Relaxed structures: F-43m AlP(100) on I-42m Ag2ZnSnS4(001)

2 cells of AlP(100) on 1 of Ag2ZnSnS4(001), with [001] along [100]; the film is strained by −0.2% and −0.2% in the plane and +0.3% along its normal. The learned potential PET-MAD placed the film on the substrate, for up to three pairs of terminations. DFT then relaxed up to 6 Å on each side of the interface, with the rest of the substrate held and the rest of the film rigid, and the same atoms of each slab alone.

The interface (8 Ag, 14 Al, 14 P, 16 S, 4 Sn and 4 Zn atoms), relaxed in r2SCAN+rVV10:
60
Lattice="5.4507 0 0 0 5.4507 0 0 0 56" pbc="T T F"
Ag 2.716 0.005 7.574
S 1.13 1.625 7.986
S 4.308 3.839 7.981
Sn 5.448 0.004 9.431
Zn 2.724 2.728 9.373
S 4.025 1.396 10.821
S 1.421 4.066 10.82
Ag 2.725 0 12.462
Ag 0 2.725 12.462
S 1.328 1.328 14.101
S 4.122 4.122 14.101
Zn 0 0 15.5
Sn 2.725 2.725 15.5
S 4.122 1.328 16.899
S 1.328 4.122 16.899
Ag 2.725 0 18.538
Ag 0 2.725 18.538
S 1.397 1.397 20.177
S 4.054 4.054 20.177
Sn 0 0 21.576
Zn 2.725 2.725 21.576
S 4.054 1.397 22.975
S 1.397 4.054 22.975
Ag 2.725 0 24.614
Ag 0 2.725 24.614
S 1.288 1.327 26.262
S 4.16 4.117 26.262
Sn 2.726 2.72 27.646
Zn 0.001 5.445 27.667
S 4.047 1.218 29.093
S 1.405 4.219 29.094
Ag 0.001 2.714 30.594
Al 2.728 5.443 30.672
P 1.395 1.32 31.954
P 4.062 4.115 31.952
Al 2.73 2.717 33.307
Al 0.004 5.442 33.313
P 4.105 1.368 34.685
P 1.354 4.065 34.685
Al 2.731 5.441 36.045
Al 0.005 2.716 36.069
P 1.368 1.353 37.43
P 4.094 4.079 37.43
Al 2.731 2.716 38.799
Al 0.006 5.441 38.799
P 4.094 1.353 40.169
P 1.368 4.079 40.169
Al 0.006 2.716 41.538
Al 2.731 5.441 41.538
P 1.368 1.353 42.907
P 4.094 4.079 42.907
Al 2.735 2.712 44.288
Al 0.007 5.439 44.262
P 4.105 1.335 45.643
P 1.355 4.086 45.638
Al 0.007 2.711 47.034
Al 2.728 5.434 47.037
P 3.912 3.888 48.448
Al 5.445 5.438 48.42
P 1.542 1.524 48.45

The strained slab of F-43m AlP(100) alone (14 Al and 14 P atoms), relaxed in r2SCAN+rVV10:
28
Lattice="5.4507 0 0 0 5.4507 0 0 0 30.24" pbc="T T F"
P 1.186 1.536 6.822
P 4.28 3.892 6.822
Al 2.731 5.438 6.794
Al 2.733 2.714 8.248
Al 0.007 5.44 8.247
P 4.088 1.345 9.64
P 1.377 4.085 9.64
Al 0.008 2.714 11.003
Al 2.733 5.439 11.017
P 1.37 1.35 12.38
P 4.095 4.075 12.38
Al 2.732 2.713 13.749
Al 0.007 5.438 13.749
P 4.095 1.35 15.119
P 1.37 4.075 15.119
Al 0.007 2.713 16.488
Al 2.732 5.438 16.488
P 1.37 1.35 17.858
P 4.095 4.075 17.858
Al 2.737 2.709 19.238
Al 0.009 5.436 19.212
P 4.106 1.332 20.594
P 1.357 4.083 20.589
Al 0.009 2.708 21.984
Al 2.73 5.431 21.988
P 1.544 1.521 23.401
P 3.914 3.885 23.399
Al 5.446 5.435 23.371

The interface (8 Ag, 14 Al, 14 P, 16 S, 4 Sn and 4 Zn atoms), relaxed in r2SCAN+rVV10:
60
Lattice="5.4507 0 0 0 5.4507 0 0 0 56" pbc="T T F"
Ag 2.716 0.005 6.626
S 1.13 1.625 7.037
S 4.308 3.839 7.033
Zn 2.724 2.728 8.424
Sn 5.448 0.004 8.483
S 4.025 1.396 9.873
S 1.421 4.066 9.872
Ag 2.725 0 11.514
Ag 0 2.725 11.514
S 1.328 1.328 13.153
S 4.122 4.122 13.153
Zn 0 0 14.552
Sn 2.725 2.725 14.552
S 4.122 1.328 15.951
S 1.328 4.122 15.951
Ag 2.725 0 17.59
Ag 0 2.725 17.59
S 1.397 1.397 19.229
S 4.054 4.054 19.229
Sn 0 0 20.628
Zn 2.725 2.725 20.628
S 4.054 1.397 22.026
S 1.397 4.054 22.026
Ag 2.725 0 23.666
Ag 0 2.725 23.666
S 1.379 1.43 25.31
S 4.19 4.154 25.286
Zn 0.047 0.102 26.649
Sn 2.752 2.859 26.759
S 3.881 1.103 27.927
S 1.191 4.232 28.329
Ag 5.116 2.304 29.705
P 1.38 0.215 30.068
Al 3.284 1.351 31.229
Al 0.366 3.968 31.435
P 1.84 2.603 32.69
P 4.457 5.367 32.738
Al 0.446 1.25 34.059
Al 3.148 3.97 34.106
P 4.538 2.612 35.457
P 1.786 5.342 35.463
Al 3.162 1.252 36.827
Al 0.437 3.977 36.827
P 1.8 2.614 38.197
P 4.525 5.34 38.197
Al 0.437 1.252 39.566
Al 3.162 3.977 39.566
P 4.525 2.614 40.936
P 1.8 5.34 40.936
Al 3.162 1.252 42.305
Al 0.437 3.977 42.305
P 1.8 2.616 43.65
P 4.522 5.336 43.687
Al 0.459 1.27 45.027
Al 3.141 3.952 45.035
P 4.525 2.607 46.412
P 1.796 5.34 46.413
Al 3.51 0.9 47.693
Al 0.091 4.32 47.688
P 4.499 5.305 49.385

The strained slab of F-43m AlP(100) alone (14 Al and 14 P atoms), relaxed in r2SCAN+rVV10:
28
Lattice="5.4507 0 0 0 5.4507 0 0 0 33.6" pbc="T T F"
P 1.76 5.38 6.975
Al 2.8 0.922 8.647
Al 0.766 4.34 8.647
P 1.786 2.633 9.934
P 4.506 5.352 9.934
Al 0.406 1.281 11.319
Al 3.16 3.978 11.325
P 4.51 2.628 12.702
P 1.782 5.355 12.682
Al 3.148 1.264 14.062
Al 0.422 3.99 14.062
P 1.785 2.627 15.431
P 4.51 5.353 15.431
Al 0.422 1.264 16.801
Al 3.148 3.99 16.801
P 4.51 2.627 18.17
P 1.785 5.353 18.17
Al 3.148 1.264 19.54
Al 0.422 3.99 19.54
P 1.786 2.629 20.885
P 4.508 5.349 20.922
Al 0.444 1.283 22.262
Al 3.126 3.965 22.27
P 4.511 2.62 23.647
P 1.781 5.353 23.647
Al 3.495 0.913 24.927
Al 0.077 4.333 24.922
P 4.484 5.318 26.62
